Relaxed crystal structures

CaMo (P4/nmm), relaxed in r2SCAN:
{"group": "P4/nmm", "origin": 2, "cell": {"a": 4.266, "c": 12.69}, "sites": [["Ca", "2c", 0.25, 0.25, 0.201], ["Ca", "2c", 0.25, 0.25, 0.6027], ["Mo", "2a", 0.75, 0.25, 0], ["Mo", "2c", 0.25, 0.25, 0.8888]]}

CaMo (P4/nmm), relaxed in r2SCAN:
{"group": "P4/nmm", "origin": 2, "cell": {"a": 4.439, "c": 118.865}, "sites": [["Mo", "2c", 0.25, 0.25, 0], ["Mo", "4f", 0.75, 0.25, 0.0133], ["Mo", "2c", 0.25, 0.25, 0.0266], ["Mo", "2c", 0.25, 0.25, 0.9735], ["Mo", "4f", 0.75, 0.25, 0.0399], ["Mo", "2c", 0.25, 0.25, 0.0533], ["Mo", "2c", 0.25, 0.25, 0.9469], ["Mo", "4f", 0.75, 0.25, 0.0665], ["Mo", "2c", 0.25, 0.25, 0.08], ["Mo", "2c", 0.25, 0.25, 0.9204], ["Mo", "4f", 0.75, 0.25, 0.093], ["Mo", "2c", 0.25, 0.25, 0.1068], ["Mo", "2c", 0.25, 0.25, 0.8941], ["Mo", "4f", 0.75, 0.25, 0.1195], ["Mo", "2c", 0.25, 0.25, 0.869], ["Ca", "2c", 0.25, 0.25, 0.1404], ["Ca", "2c", 0.25, 0.25, 0.8398], ["Ca", "2c", 0.25, 0.25, 0.1795], ["Ca", "2c", 0.25, 0.25, 0.8024], ["Ca", "2c", 0.25, 0.25, 0.2159], ["Ca", "2c", 0.25, 0.25, 0.7657], ["Ca", "2c", 0.25, 0.25, 0.2526], ["Ca", "2c", 0.25, 0.25, 0.7292], ["Ca", "2c", 0.25, 0.25, 0.2891], ["Ca", "2c", 0.25, 0.25, 0.6923], ["Ca", "2c", 0.25, 0.25, 0.3262], ["Ca", "2c", 0.25, 0.25, 0.6556], ["Ca", "2c", 0.25, 0.25, 0.3627], ["Ca", "2c", 0.25, 0.25, 0.619], ["Ca", "2c", 0.25, 0.25, 0.3993], ["Ca", "2c", 0.25, 0.25, 0.5824], ["Ca", "2c", 0.25, 0.25, 0.4359], ["Ca", "2c", 0.25, 0.25, 0.5458], ["Ca", "2c", 0.25, 0.25, 0.4725], ["Ca", "2c", 0.25, 0.25, 0.5092]]}

CaMo (Cmcm), relaxed in r2SCAN:
{"group": "Cmcm", "cell": {"a": 4.458, "b": 234.434, "c": 4.458}, "sites": [["Ca", "4c", 0, 0.0718, 0.25], ["Ca", "4c", 0, 0.0871, 0.25], ["Ca", "4c", 0, 0.1057, 0.25], ["Ca", "4c", 0, 0.1243, 0.25], ["Ca", "4c", 0, 0.1429, 0.25], ["Ca", "4c", 0, 0.1616, 0.25], ["Ca", "4c", 0, 0.1802, 0.25], ["Ca", "4c", 0, 0.1988, 0.25], ["Ca", "4c", 0, 0.2174, 0.25], ["Ca", "4c", 0, 0.236, 0.25], ["Ca", "4c", 0, 0.2547, 0.25], ["Ca", "4c", 0, 0.2733, 0.25], ["Ca", "4c", 0, 0.2919, 0.25], ["Ca", "4c", 0, 0.3105, 0.25], ["Ca", "4c", 0, 0.3291, 0.25], ["Ca", "4c", 0, 0.3477, 0.25], ["Ca", "4c", 0, 0.3664, 0.25], ["Ca", "4c", 0, 0.385, 0.25], ["Ca", "4c", 0, 0.4034, 0.25], ["Ca", "4c", 0, 0.4252, 0.25], ["Mo", "4c", 0, 0.0034, 0.25], ["Mo", "4c", 0, 0.0168, 0.25], ["Mo", "4c", 0, 0.0303, 0.25], ["Mo", "4c", 0, 0.0437, 0.25], ["Mo", "4c", 0, 0.0572, 0.25], ["Mo", "4c", 0, 0.4428, 0.25], ["Mo", "4c", 0, 0.4563, 0.25], ["Mo", "4c", 0, 0.4697, 0.25], ["Mo", "4c", 0, 0.4832, 0.25], ["Mo", "4c", 0, 0.4966, 0.25], ["Mo", "4c", 0, 0.51, 0.25], ["Mo", "4c", 0, 0.5235, 0.25], ["Mo", "4c", 0, 0.5369, 0.25], ["Mo", "4c", 0, 0.5503, 0.25], ["Mo", "4c", 0, 0.5633, 0.25], ["Mo", "4c", 0, 0.9367, 0.25], ["Mo", "4c", 0, 0.9497, 0.25], ["Mo", "4c", 0, 0.9631, 0.25], ["Mo", "4c", 0, 0.9765, 0.25], ["Mo", "4c", 0, 0.99, 0.25]]}

CaMo (P21/m), relaxed in r2SCAN:
{"group": "P2_1/m", "cell": {"a": 4.437, "b": 4.429, "c": 71.387, "beta": 90.01}, "sites": [["Ca", "2e", 0.2123, 0.25, 0.2712], ["Ca", "2e", 0.2125, 0.25, 0.3322], ["Ca", "2e", 0.2198, 0.25, 0.2104], ["Ca", "2e", 0.2196, 0.25, 0.3932], ["Ca", "2e", 0.2344, 0.25, 0.4542], ["Ca", "2e", 0.2467, 0.25, 0.1454], ["Ca", "2e", 0.2554, 0.25, 0.5153], ["Ca", "2e", 0.2713, 0.25, 0.8216], ["Ca", "2e", 0.274, 0.25, 0.5763], ["Ca", "2e", 0.2849, 0.25, 0.6373], ["Ca", "2e", 0.2857, 0.25, 0.7592], ["Ca", "2e", 0.2883, 0.25, 0.6983], ["Mo", "2e", 0.2485, 0.25, 0.8702], ["Mo", "2e", 0.25, 0.25, 0.0003], ["Mo", "2e", 0.2501, 0.25, 0.0449], ["Mo", "2e", 0.2504, 0.25, 0.0894], ["Mo", "2e", 0.2498, 0.25, 0.9121], ["Mo", "2e", 0.2499, 0.25, 0.956], ["Mo", "2e", 0.7493, 0.25, 0.8894], ["Mo", "2e", 0.75, 0.25, 0.0222], ["Mo", "2e", 0.7503, 0.25, 0.0664], ["Mo", "2e", 0.7498, 0.25, 0.9336], ["Mo", "2e", 0.75, 0.25, 0.9778], ["Mo", "2e", 0.7506, 0.25, 0.1106]]}
